Relaxed structures from a DFT study of Pb on Nb's site at the coherent twin boundary on (112) in Nb (Im-3m)

They can include metastable forms and reference structures, such as a clean host or a free molecule. Learned potentials proposed many of the starting structures, and made any amorphous part.

A guest at one site (Nb155Pb), relaxed in r2SCAN with the slip held:
156
Lattice="0 -9.3442 0 8.5832 4.6721 0 0 0 35.1298" pbc="T T T"
Nb 0.5 -7.008 0.633
Nb 3.352 -7.008 0.643
Nb 0.507 -2.336 0.639
Nb 3.365 -2.336 0.639
Nb 6.22 -2.336 0.65
Nb 6.216 2.336 0.641
Nb 2.407 -4.673 1.979
Nb 5.266 -4.683 1.991
Nb 8.135 -4.68 1.98
Nb 2.407 0.001 1.979
Nb 5.266 0.011 1.991
Nb 8.135 0.008 1.98
Nb 1.444 -7.008 3.339
Nb 1.454 -2.336 3.328
Nb 4.329 -2.336 3.329
Nb 7.16 -2.336 3.297
Nb 4.308 2.336 3.331
Nb 7.16 2.336 3.336
Nb 0.48 -4.662 4.673
Nb 3.347 -4.685 4.693
Nb 6.209 -4.685 4.7
Nb 0.48 -0.01 4.673
Nb 3.347 0.013 4.693
Nb 6.209 0.013 4.7
Nb 8.061 -2.336 5.944
Nb 2.416 -2.336 5.975
Nb 5.247 -2.336 6.029
Nb 8.094 2.336 6.026
Nb 2.386 -7.008 6.055
Nb 5.213 2.336 6.053
Nb 1.463 -4.603 7.31
Nb 1.463 -0.069 7.31
Nb 4.301 -4.671 7.384
Nb 7.155 -4.68 7.364
Nb 4.301 -0.001 7.384
Nb 7.155 0.008 7.364
Pb 0.555 -7.008 8.706
Nb 3.381 -2.336 8.738
Nb 6.191 -2.336 8.745
Nb 3.546 -7.008 8.799
Nb 0.619 -2.336 8.754
Nb 6.397 2.336 8.773
Nb 2.065 -4.686 10.126
Nb 4.893 -4.668 10.14
Nb 7.726 -4.659 10.15
Nb 2.065 0.014 10.126
Nb 4.893 -0.005 10.14
Nb 7.726 -0.013 10.15
Nb 0.007 -2.336 11.514
Nb 2.873 -2.336 11.536
Nb 5.72 -2.336 11.531
Nb 5.744 2.336 11.512
Nb 0.003 -7.008 11.577
Nb 2.914 -7.008 11.561
Nb 0.947 -4.683 12.844
Nb 3.811 -4.666 12.847
Nb 6.681 -4.67 12.844
Nb 0.947 0.011 12.844
Nb 3.811 -0.006 12.847
Nb 6.681 -0.002 12.844
Nb 1.93 -7.008 14.199
Nb 1.912 -2.336 14.192
Nb 4.777 -2.336 14.2
Nb 7.638 -2.336 14.246
Nb 4.803 2.336 14.195
Nb 7.65 2.336 14.187
Nb 0.025 -4.673 15.545
Nb 2.882 -4.674 15.544
Nb 5.744 -4.675 15.542
Nb 0.025 0.001 15.545
Nb 2.882 0.002 15.544
Nb 5.744 0.003 15.542
Nb 0.991 -7.008 16.899
Nb 3.845 -7.008 16.894
Nb 0.973 -2.336 16.891
Nb 3.832 -2.336 16.889
Nb 6.698 -2.336 16.89
Nb 6.695 2.336 16.891
Nb 1.929 -4.672 18.241
Nb 4.786 -4.673 18.243
Nb 7.648 -4.674 18.239
Nb 1.929 -0.001 18.241
Nb 4.786 0.001 18.243
Nb 7.648 0.002 18.239
Nb 0.015 -7.008 19.583
Nb 2.873 -7.008 19.582
Nb 0.007 -2.336 19.579
Nb 2.875 -2.336 19.576
Nb 5.739 -2.336 19.577
Nb 5.731 2.336 19.586
Nb 0.968 -4.67 20.933
Nb 3.83 -4.67 20.933
Nb 6.692 -4.672 20.931
Nb 0.968 -0.002 20.933
Nb 3.83 -0.002 20.933
Nb 6.692 0 20.931
Nb 1.928 -7.008 22.286
Nb 1.927 -2.336 22.282
Nb 4.79 -2.336 22.283
Nb 7.651 -2.336 22.283
Nb 4.787 2.336 22.285
Nb 7.648 2.336 22.284
Nb 0.043 -4.672 23.623
Nb 2.904 -4.67 23.624
Nb 5.765 -4.671 23.624
Nb 0.043 0 23.623
Nb 2.904 -0.002 23.624
Nb 5.765 -0.001 23.624
Nb 0.991 -7.008 24.943
Nb 3.851 -7.008 24.945
Nb 0.989 -2.336 24.943
Nb 3.85 -2.336 24.944
Nb 6.711 -2.336 24.946
Nb 6.711 2.336 24.945
Nb 1.833 -4.672 26.324
Nb 4.694 -4.671 26.324
Nb 7.556 -4.672 26.324
Nb 1.833 0 26.324
Nb 4.694 -0.001 26.324
Nb 7.556 0 26.324
Nb 0.407 -7.008 27.683
Nb 3.268 -7.008 27.682
Nb 0.407 -2.336 27.685
Nb 3.268 -2.336 27.685
Nb 6.129 -2.336 27.684
Nb 6.129 2.336 27.685
Nb 2.424 -4.672 29.062
Nb 5.285 -4.671 29.063
Nb 8.146 -4.672 29.063
Nb 2.424 0 29.062
Nb 5.285 -0.001 29.063
Nb 8.146 0 29.063
Nb 1.479 -7.008 30.38
Nb 1.48 -2.336 30.384
Nb 4.34 -2.336 30.385
Nb 7.201 -2.336 30.386
Nb 4.342 2.336 30.382
Nb 7.202 2.336 30.384
Nb 0.503 -4.672 31.724
Nb 3.365 -4.671 31.725
Nb 6.225 -4.673 31.726
Nb 0.503 0 31.724
Nb 3.365 -0.001 31.725
Nb 6.225 0.001 31.726
Nb 2.403 -7.008 33.07
Nb 2.41 -2.336 33.076
Nb 5.269 -2.336 33.077
Nb 8.125 -2.336 33.076
Nb 5.266 2.336 33.073
Nb 8.127 2.336 33.077
Nb 1.452 -4.671 34.423
Nb 4.311 -4.676 34.425
Nb 7.173 -4.676 34.428
Nb 1.452 -0.001 34.423
Nb 4.311 0.004 34.425
Nb 7.173 0.004 34.428

A guest at one site (Nb155Pb), relaxed in r2SCAN with the slip held:
156
Lattice="0 -9.3442 0 8.5832 4.6721 0 0 0 35.1298" pbc="T T T"
Nb 0.492 -6.999 0.631
Nb 3.348 -7.008 0.626
Nb 0.492 -2.345 0.631
Nb 3.348 -2.336 0.626
Nb 6.204 -2.325 0.644
Nb 6.204 2.325 0.644
Nb 8.111 -4.672 1.941
Nb 2.403 -4.672 1.965
Nb 5.268 -4.672 1.968
Nb 2.417 0 1.986
Nb 5.278 0 1.977
Nb 8.117 0 1.99
Nb 1.446 -6.997 3.322
Nb 1.446 -2.348 3.322
Nb 4.314 -2.337 3.338
Nb 4.314 2.337 3.338
Nb 7.176 -2.332 3.355
Nb 7.176 2.332 3.355
Nb 0.463 0 4.548
Nb 3.402 -4.672 4.647
Nb 0.493 -4.672 4.699
Nb 6.237 -4.672 4.702
Nb 3.359 0 4.693
Nb 6.195 0 4.7
Nb 2.433 -6.912 5.978
Nb 2.433 -2.432 5.978
Nb 8.128 -2.344 6.048
Nb 8.128 2.344 6.048
Nb 5.28 -2.353 6.056
Nb 5.28 2.353 6.056
Pb 1.487 0 7.292
Nb 1.446 -4.672 7.373
Nb 4.281 -4.672 7.388
Nb 7.126 -4.672 7.428
Nb 4.424 0 7.363
Nb 7.223 0 7.379
Nb 0.589 -6.971 8.815
Nb 3.463 -7.001 8.768
Nb 0.589 -2.373 8.815
Nb 3.463 -2.343 8.768
Nb 6.313 -2.347 8.777
Nb 6.313 2.347 8.777
Nb 1.999 -4.672 10.138
Nb 4.868 0 10.113
Nb 4.84 -4.672 10.167
Nb 1.947 0 10.206
Nb 7.722 0 10.153
Nb 7.622 -4.672 10.255
Nb 2.823 -7.036 11.512
Nb 2.823 -2.308 11.512
Nb 5.682 -2.332 11.531
Nb 8.559 -2.335 11.523
Nb 5.682 2.332 11.531
Nb 8.559 2.335 11.523
Nb 3.809 0 12.84
Nb 0.927 -4.672 12.854
Nb 3.776 -4.672 12.851
Nb 6.632 -4.672 12.877
Nb 0.937 0 12.867
Nb 6.657 0 12.855
Nb 1.926 -7.011 14.194
Nb 1.926 -2.333 14.194
Nb 4.772 -2.328 14.194
Nb 7.64 -2.327 14.196
Nb 4.772 2.328 14.194
Nb 7.64 2.327 14.196
Nb 0.02 -4.672 15.55
Nb 2.88 -4.672 15.535
Nb 5.743 -4.672 15.527
Nb 0.027 0 15.54
Nb 2.886 0 15.547
Nb 5.741 0 15.546
Nb 0.986 -7.008 16.894
Nb 3.846 -7.007 16.894
Nb 0.986 -2.336 16.894
Nb 3.846 -2.337 16.894
Nb 6.708 -2.339 16.895
Nb 6.708 2.339 16.895
Nb 1.938 -4.672 18.232
Nb 4.802 -4.672 18.232
Nb 7.663 -4.672 18.236
Nb 1.938 0 18.24
Nb 4.799 0 18.239
Nb 7.66 0 18.238
Nb 0.033 -7.008 19.578
Nb 2.893 -7.006 19.576
Nb 0.033 -2.336 19.578
Nb 2.893 -2.338 19.576
Nb 5.754 -2.337 19.575
Nb 5.754 2.337 19.575
Nb 0.992 -4.672 20.93
Nb 3.852 -4.672 20.927
Nb 6.713 -4.672 20.925
Nb 0.993 0 20.931
Nb 3.854 0 20.929
Nb 6.715 0 20.929
Nb 1.95 -7.008 22.279
Nb 1.95 -2.336 22.279
Nb 4.811 -2.337 22.279
Nb 7.672 -2.336 22.279
Nb 4.811 2.337 22.279
Nb 7.672 2.336 22.279
Nb 0.065 -4.672 23.62
Nb 2.925 -4.672 23.618
Nb 5.787 -4.672 23.619
Nb 0.065 0 23.62
Nb 2.925 0 23.618
Nb 5.787 0 23.62
Nb 1.008 -7.008 24.943
Nb 3.87 -7.008 24.942
Nb 1.008 -2.336 24.943
Nb 3.87 -2.336 24.942
Nb 6.731 -2.337 24.942
Nb 6.731 2.337 24.942
Nb 1.846 -4.672 26.318
Nb 4.709 -4.672 26.318
Nb 7.571 -4.672 26.318
Nb 1.847 0 26.32
Nb 4.709 0 26.318
Nb 7.569 0 26.318
Nb 0.4 -7.009 27.679
Nb 3.26 -7.008 27.677
Nb 0.4 -2.335 27.679
Nb 3.26 -2.336 27.677
Nb 6.122 -2.337 27.678
Nb 6.122 2.337 27.678
Nb 2.413 -4.672 29.06
Nb 5.274 -4.672 29.063
Nb 8.134 -4.672 29.064
Nb 2.416 0 29.056
Nb 5.276 0 29.059
Nb 8.137 0 29.059
Nb 1.465 -7.008 30.378
Nb 1.465 -2.336 30.378
Nb 4.327 -2.336 30.379
Nb 7.187 -2.336 30.382
Nb 4.327 2.336 30.379
Nb 7.187 2.336 30.382
Nb 0.485 -4.672 31.723
Nb 3.351 -4.672 31.719
Nb 6.212 -4.672 31.721
Nb 0.486 0 31.721
Nb 3.349 0 31.712
Nb 6.208 0 31.717
Nb 2.392 -7.008 33.064
Nb 2.392 -2.336 33.064
Nb 5.252 -2.335 33.066
Nb 8.113 -2.335 33.074
Nb 5.252 2.335 33.066
Nb 8.113 2.335 33.074
Nb 1.437 -4.672 34.42
Nb 4.3 -4.672 34.419
Nb 7.162 -4.672 34.443
Nb 1.445 0 34.419
Nb 4.295 0 34.425
Nb 7.153 0 34.423

A guest at one site (Nb155Pb), relaxed in r2SCAN with the slip held:
156
Lattice="0 -9.3442 0 8.5832 4.6721 0 0 0 35.1298" pbc="T T T"
Nb 0.486 -7.008 0.594
Nb 3.365 -7.008 0.645
Nb 0.492 -2.336 0.638
Nb 3.352 -2.336 0.632
Nb 6.22 -2.336 0.63
Nb 6.229 2.336 0.628
Nb 2.398 -4.668 1.978
Nb 5.264 -4.673 1.99
Nb 8.136 -4.67 1.996
Nb 2.398 -0.004 1.978
Nb 5.264 0.001 1.99
Nb 8.136 -0.002 1.996
Nb 1.419 -7.008 3.253
Nb 1.435 -2.336 3.344
Nb 4.342 -2.336 3.29
Nb 7.176 -2.336 3.347
Nb 4.309 2.336 3.346
Nb 7.147 2.336 3.328
Nb 3.388 -4.596 4.648
Nb 3.388 -0.076 4.648
Nb 0.492 -4.681 4.698
Nb 6.237 -4.669 4.702
Nb 0.492 0.008 4.698
Nb 6.237 -0.004 4.702
Nb 2.376 -2.336 6.05
Nb 5.343 2.336 6.035
Nb 8.152 2.336 6.031
Pb 2.396 -7.008 6.065
Nb 5.19 -2.336 6.053
Nb 8.016 -2.336 6.076
Nb 4.277 -4.688 7.38
Nb 7.138 -4.667 7.379
Nb 1.403 -4.585 7.422
Nb 1.403 -0.087 7.422
Nb 4.277 0.016 7.38
Nb 7.138 -0.005 7.379
Nb 0.586 -7.008 8.76
Nb 0.55 -2.336 8.826
Nb 3.46 -2.336 8.771
Nb 6.336 -2.336 8.78
Nb 6.318 2.336 8.766
Nb 3.54 -7.008 8.856
Nb 2.024 -4.674 10.15
Nb 4.892 -4.664 10.131
Nb 7.76 -4.665 10.138
Nb 2.024 0.002 10.15
Nb 4.892 -0.008 10.131
Nb 7.76 -0.007 10.138
Nb 0.006 -7.008 11.518
Nb 2.88 -7.008 11.533
Nb 2.858 -2.336 11.519
Nb 5.726 -2.336 11.516
Nb 5.727 2.336 11.523
Nb 0.001 -2.336 11.553
Nb 3.82 -4.672 12.844
Nb 6.676 -4.664 12.844
Nb 3.82 0 12.844
Nb 6.676 -0.008 12.844
Nb 0.952 -4.676 12.852
Nb 0.952 0.004 12.852
Nb 1.94 -7.008 14.183
Nb 1.93 -2.336 14.189
Nb 4.791 -2.336 14.18
Nb 7.65 -2.336 14.18
Nb 4.799 2.336 14.189
Nb 7.65 2.336 14.187
Nb 0.023 -4.676 15.539
Nb 2.886 -4.673 15.54
Nb 5.746 -4.669 15.537
Nb 0.023 0.004 15.539
Nb 2.886 0.001 15.54
Nb 5.746 -0.004 15.537
Nb 0.979 -7.008 16.89
Nb 3.84 -7.008 16.891
Nb 0.98 -2.336 16.891
Nb 3.838 -2.336 16.889
Nb 6.7 -2.336 16.892
Nb 6.702 2.336 16.889
Nb 1.926 -4.672 18.233
Nb 4.788 -4.671 18.232
Nb 7.649 -4.671 18.231
Nb 1.926 0 18.233
Nb 4.788 -0.001 18.232
Nb 7.649 -0.001 18.231
Nb 0.013 -7.008 19.574
Nb 2.874 -7.008 19.575
Nb 0.013 -2.336 19.574
Nb 2.874 -2.336 19.578
Nb 5.735 -2.336 19.575
Nb 5.735 2.336 19.575
Nb 0.97 -4.672 20.927
Nb 3.831 -4.672 20.928
Nb 6.692 -4.672 20.927
Nb 0.97 0 20.927
Nb 3.831 0 20.928
Nb 6.692 0 20.927
Nb 1.928 -7.008 22.277
Nb 1.928 -2.336 22.278
Nb 4.79 -2.336 22.277
Nb 7.652 -2.336 22.277
Nb 4.789 2.336 22.278
Nb 7.65 2.336 22.278
Nb 0.042 -4.672 23.618
Nb 2.903 -4.672 23.619
Nb 5.765 -4.672 23.619
Nb 0.042 0 23.618
Nb 2.903 0 23.619
Nb 5.765 0 23.619
Nb 0.986 -7.008 24.939
Nb 3.847 -7.008 24.939
Nb 0.988 -2.336 24.94
Nb 3.849 -2.336 24.941
Nb 6.708 -2.336 24.939
Nb 6.71 2.336 24.94
Nb 1.834 -4.673 26.318
Nb 4.695 -4.671 26.319
Nb 7.556 -4.672 26.319
Nb 1.834 0.001 26.318
Nb 4.695 -0.001 26.319
Nb 7.556 0 26.319
Nb 0.405 -7.008 27.683
Nb 3.266 -7.008 27.674
Nb 0.407 -2.336 27.677
Nb 3.266 -2.336 27.68
Nb 6.128 -2.336 27.68
Nb 6.128 2.336 27.678
Nb 2.423 -4.672 29.057
Nb 5.285 -4.671 29.059
Nb 8.145 -4.673 29.059
Nb 2.423 0 29.057
Nb 5.285 -0.001 29.059
Nb 8.145 0.001 29.059
Nb 1.476 -7.008 30.379
Nb 1.475 -2.336 30.38
Nb 4.34 -2.336 30.381
Nb 7.203 -2.336 30.381
Nb 4.336 2.336 30.376
Nb 7.196 2.336 30.378
Nb 0.504 -4.671 31.72
Nb 3.364 -4.672 31.717
Nb 6.224 -4.674 31.718
Nb 0.504 -0.001 31.72
Nb 3.364 0 31.717
Nb 6.224 0.002 31.718
Nb 2.412 -7.008 33.074
Nb 2.408 -2.336 33.07
Nb 5.268 -2.336 33.068
Nb 8.127 -2.336 33.087
Nb 5.267 2.336 33.076
Nb 8.125 2.336 33.068
Nb 1.451 -4.668 34.422
Nb 4.306 -4.673 34.42
Nb 7.168 -4.68 34.432
Nb 1.451 -0.004 34.422
Nb 4.306 0.001 34.42
Nb 7.168 0.007 34.432

A guest at one site (Nb155Pb), relaxed in r2SCAN with the slip held:
156
Lattice="0 -9.3442 0 8.5832 4.6721 0 0 0 35.1298" pbc="T T T"
Nb 3.394 -6.927 0.597
Nb 3.394 -2.417 0.597
Nb 0.496 -7.014 0.65
Nb 0.496 -2.33 0.65
Nb 6.24 -2.338 0.656
Nb 6.24 2.338 0.656
Nb 2.41 -4.672 2.005
Nb 5.225 -4.672 2.016
Nb 8.025 -4.672 2.011
Pb 2.41 0 2.003
Nb 5.38 0 1.996
Nb 8.18 0 1.998
Nb 1.419 -6.929 3.415
Nb 1.419 -2.415 3.415
Nb 4.31 -2.325 3.363
Nb 7.157 -2.335 3.363
Nb 4.31 2.325 3.363
Nb 7.157 2.335 3.363
Nb 3.372 -4.672 4.718
Nb 6.243 -4.672 4.738
Nb 0.495 0 4.717
Nb 6.217 0 4.728
Nb 0.465 -4.672 4.77
Nb 3.386 0 4.813
Nb 2.392 -7.004 6.075
Nb 2.392 -2.34 6.075
Nb 5.243 -2.339 6.058
Nb 8.114 -2.336 6.07
Nb 5.243 2.339 6.058
Nb 8.114 2.336 6.07
Nb 1.439 -4.672 7.403
Nb 4.305 -4.672 7.39
Nb 7.152 -4.672 7.404
Nb 1.432 0 7.384
Nb 4.303 0 7.431
Nb 7.155 0 7.407
Nb 0.598 -7.009 8.783
Nb 3.453 -7.004 8.778
Nb 0.598 -2.335 8.783
Nb 3.453 -2.341 8.778
Nb 6.32 -2.342 8.77
Nb 6.32 2.342 8.77
Nb 2.022 -4.672 10.14
Nb 4.889 -4.672 10.134
Nb 7.751 -4.672 10.137
Nb 2.029 0 10.137
Nb 4.894 0 10.132
Nb 7.752 0 10.138
Nb 0.008 -7.01 11.517
Nb 2.869 -7.009 11.518
Nb 0.008 -2.334 11.517
Nb 2.869 -2.335 11.518
Nb 5.73 -2.34 11.517
Nb 5.73 2.34 11.517
Nb 0.95 -4.672 12.839
Nb 3.814 -4.672 12.838
Nb 6.673 -4.672 12.839
Nb 0.955 0 12.838
Nb 3.817 0 12.839
Nb 6.673 0 12.836
Nb 1.928 -7.008 14.179
Nb 1.928 -2.336 14.179
Nb 4.788 -2.337 14.179
Nb 7.649 -2.337 14.178
Nb 4.788 2.337 14.179
Nb 7.649 2.337 14.178
Nb 0.023 -4.672 15.53
Nb 2.884 -4.672 15.53
Nb 5.747 -4.672 15.531
Nb 0.025 0 15.53
Nb 2.885 0 15.53
Nb 5.745 0 15.528
Nb 0.98 -7.008 16.881
Nb 3.841 -7.008 16.881
Nb 0.98 -2.336 16.881
Nb 3.841 -2.336 16.881
Nb 6.702 -2.336 16.881
Nb 6.702 2.336 16.881
Nb 1.928 -4.672 18.223
Nb 4.79 -4.672 18.223
Nb 7.651 -4.672 18.225
Nb 1.928 0 18.225
Nb 4.788 0 18.224
Nb 7.649 0 18.223
Nb 0.015 -7.008 19.567
Nb 2.875 -7.008 19.566
Nb 0.015 -2.336 19.567
Nb 2.875 -2.336 19.566
Nb 5.737 -2.336 19.567
Nb 5.737 2.336 19.567
Nb 0.972 -4.672 20.917
Nb 3.833 -4.672 20.917
Nb 6.693 -4.672 20.918
Nb 0.971 0 20.919
Nb 3.832 0 20.918
Nb 6.694 0 20.917
Nb 1.929 -7.008 22.269
Nb 1.929 -2.336 22.269
Nb 4.79 -2.337 22.269
Nb 7.651 -2.336 22.269
Nb 4.79 2.337 22.269
Nb 7.651 2.336 22.269
Nb 0.044 -4.672 23.609
Nb 2.905 -4.672 23.611
Nb 5.765 -4.672 23.611
Nb 0.043 0 23.613
Nb 2.904 0 23.608
Nb 5.766 0 23.609
Nb 0.988 -7.008 24.931
Nb 3.849 -7.009 24.931
Nb 0.988 -2.336 24.931
Nb 3.849 -2.335 24.931
Nb 6.711 -2.338 24.932
Nb 6.711 2.338 24.932
Nb 1.83 -4.672 26.311
Nb 4.693 -4.672 26.312
Nb 7.559 -4.672 26.315
Nb 1.833 0 26.305
Nb 4.693 0 26.308
Nb 7.552 0 26.306
Nb 0.4 -7.005 27.669
Nb 3.261 -7.01 27.669
Nb 0.4 -2.339 27.669
Nb 3.261 -2.334 27.669
Nb 6.122 -2.332 27.668
Nb 6.122 2.332 27.668
Nb 2.422 -4.672 29.05
Nb 5.282 -4.672 29.046
Nb 8.143 0 29.049
Nb 8.138 -4.672 29.064
Nb 2.422 0 29.051
Nb 5.281 0 29.056
Nb 1.477 -7.004 30.371
Nb 1.477 -2.34 30.371
Nb 4.335 -2.334 30.37
Nb 7.194 -2.329 30.379
Nb 4.335 2.334 30.37
Nb 7.194 2.329 30.379
Nb 0.495 -4.672 31.717
Nb 3.358 -4.672 31.709
Nb 6.222 -4.672 31.71
Nb 0.484 0 31.677
Nb 3.366 0 31.722
Nb 6.228 0 31.706
Nb 2.393 -7.004 33.064
Nb 2.393 -2.341 33.064
Nb 5.26 -2.335 33.077
Nb 8.13 -2.335 33.083
Nb 5.26 2.335 33.077
Nb 8.13 2.335 33.083
Nb 1.418 0 34.333
Nb 1.433 -4.672 34.435
Nb 4.34 -4.672 34.381
Nb 7.171 -4.672 34.43
Nb 4.312 0 34.432
Nb 7.141 0 34.416

A guest at one site (Nb155Pb), relaxed in r2SCAN with the slip held:
156
Lattice="0 -9.3442 0 8.5832 4.6721 0 0 0 35.1298" pbc="T T T"
Nb 6.267 2.336 0.644
Pb 0.498 -7.008 0.657
Nb 3.467 -7.008 0.652
Nb 0.498 -2.336 0.657
Nb 3.312 -2.336 0.669
Nb 6.112 -2.336 0.662
Nb 2.409 -4.679 2.007
Nb 5.251 -4.675 2.006
Nb 2.409 0.007 2.007
Nb 5.251 0.003 2.006
Nb 8.097 -4.755 2.062
Nb 8.097 0.083 2.062
Nb 1.471 -2.336 3.366
Nb 4.343 -2.336 3.387
Nb 7.179 -2.336 3.357
Nb 4.314 2.336 3.37
Nb 7.15 2.336 3.418
Nb 1.482 -7.008 3.461
Nb 0.509 -4.668 4.735
Nb 3.357 -4.671 4.714
Nb 6.229 -4.673 4.722
Nb 0.509 -0.004 4.735
Nb 3.357 -0.001 4.714
Nb 6.229 0 4.722
Nb 2.398 -7.008 6.107
Nb 2.392 -2.336 6.072
Nb 5.238 -2.336 6.078
Nb 8.099 -2.336 6.066
Nb 5.245 2.336 6.076
Nb 8.113 2.336 6.082
Nb 1.44 -4.669 7.399
Nb 4.307 -4.665 7.388
Nb 7.166 -4.674 7.399
Nb 1.44 -0.003 7.399
Nb 4.307 -0.007 7.388
Nb 7.166 0.002 7.399
Nb 0.59 -7.008 8.775
Nb 3.454 -7.008 8.761
Nb 0.595 -2.336 8.777
Nb 3.457 -2.336 8.776
Nb 6.317 -2.336 8.764
Nb 6.315 2.336 8.779
Nb 2.026 -4.672 10.139
Nb 4.888 -4.669 10.134
Nb 7.748 -4.671 10.138
Nb 2.026 0 10.139
Nb 4.888 -0.003 10.134
Nb 7.748 -0.001 10.138
Nb 0.012 -7.008 11.514
Nb 2.872 -7.008 11.513
Nb 0.005 -2.336 11.517
Nb 2.87 -2.336 11.516
Nb 5.729 -2.336 11.514
Nb 5.729 2.336 11.515
Nb 0.951 -4.672 12.836
Nb 3.812 -4.672 12.836
Nb 6.672 -4.671 12.836
Nb 0.951 0 12.836
Nb 3.812 0 12.836
Nb 6.672 -0.001 12.836
Nb 1.927 -7.008 14.177
Nb 1.927 -2.336 14.177
Nb 4.787 -2.336 14.177
Nb 7.649 -2.336 14.177
Nb 4.787 2.336 14.177
Nb 7.648 2.336 14.177
Nb 0.023 -4.672 15.528
Nb 2.884 -4.672 15.528
Nb 5.745 -4.672 15.527
Nb 0.023 0 15.528
Nb 2.884 0 15.528
Nb 5.745 0 15.527
Nb 0.981 -7.008 16.879
Nb 3.842 -7.008 16.88
Nb 0.98 -2.336 16.879
Nb 3.842 -2.336 16.88
Nb 6.703 -2.336 16.88
Nb 6.702 2.336 16.879
Nb 1.928 -4.672 18.222
Nb 4.79 -4.672 18.222
Nb 7.651 -4.672 18.222
Nb 1.928 0 18.222
Nb 4.79 0 18.222
Nb 7.651 0 18.222
Nb 0.015 -7.008 19.564
Nb 2.876 -7.008 19.564
Nb 0.016 -2.336 19.565
Nb 2.877 -2.336 19.565
Nb 5.737 -2.336 19.564
Nb 5.737 2.336 19.564
Nb 0.973 -4.672 20.916
Nb 3.834 -4.672 20.917
Nb 6.695 -4.672 20.916
Nb 0.973 0 20.916
Nb 3.834 0 20.917
Nb 6.695 0 20.916
Nb 1.93 -7.008 22.266
Nb 1.931 -2.336 22.267
Nb 4.792 -2.336 22.267
Nb 7.652 -2.336 22.267
Nb 4.792 2.336 22.266
Nb 7.652 2.336 22.266
Nb 0.045 -4.672 23.607
Nb 2.907 -4.673 23.608
Nb 5.767 -4.672 23.607
Nb 0.045 0 23.607
Nb 2.907 0.001 23.608
Nb 5.767 0 23.607
Nb 0.984 -7.008 24.93
Nb 3.85 -7.008 24.929
Nb 0.991 -2.336 24.927
Nb 3.85 -2.336 24.929
Nb 6.707 -2.336 24.931
Nb 6.709 2.336 24.928
Nb 1.831 -4.674 26.306
Nb 4.691 -4.675 26.31
Nb 7.553 -4.672 26.305
Nb 1.831 0.001 26.306
Nb 4.691 0.003 26.31
Nb 7.553 0 26.305
Nb 0.406 -7.008 27.669
Nb 3.262 -7.008 27.679
Nb 0.401 -2.336 27.666
Nb 3.264 -2.336 27.665
Nb 6.125 -2.336 27.683
Nb 6.122 2.336 27.668
Nb 2.413 -4.67 29.044
Nb 8.139 -4.675 29.045
Nb 2.413 -0.002 29.044
Nb 8.139 0.003 29.045
Nb 5.272 -4.679 29.055
Nb 5.272 0.007 29.055
Nb 7.181 -2.336 30.336
Nb 1.48 -7.008 30.378
Nb 1.466 -2.336 30.361
Nb 4.334 -2.336 30.368
Nb 4.341 2.336 30.366
Nb 7.187 2.336 30.372
Nb 0.487 -4.668 31.709
Nb 3.35 -4.672 31.722
Nb 6.222 -4.673 31.73
Nb 0.487 -0.004 31.709
Nb 3.35 0 31.722
Nb 6.222 0.001 31.73
Nb 2.43 -2.336 33.026
Nb 8.098 -2.336 32.982
Nb 2.4 -7.008 33.086
Nb 5.265 -2.336 33.074
Nb 5.236 2.336 33.057
Nb 8.108 2.336 33.077
Nb 4.328 -4.669 34.438
Nb 7.17 -4.666 34.437
Nb 1.482 -4.589 34.381
Nb 1.482 -0.083 34.381
Nb 4.328 -0.003 34.438
Nb 7.17 -0.007 34.437
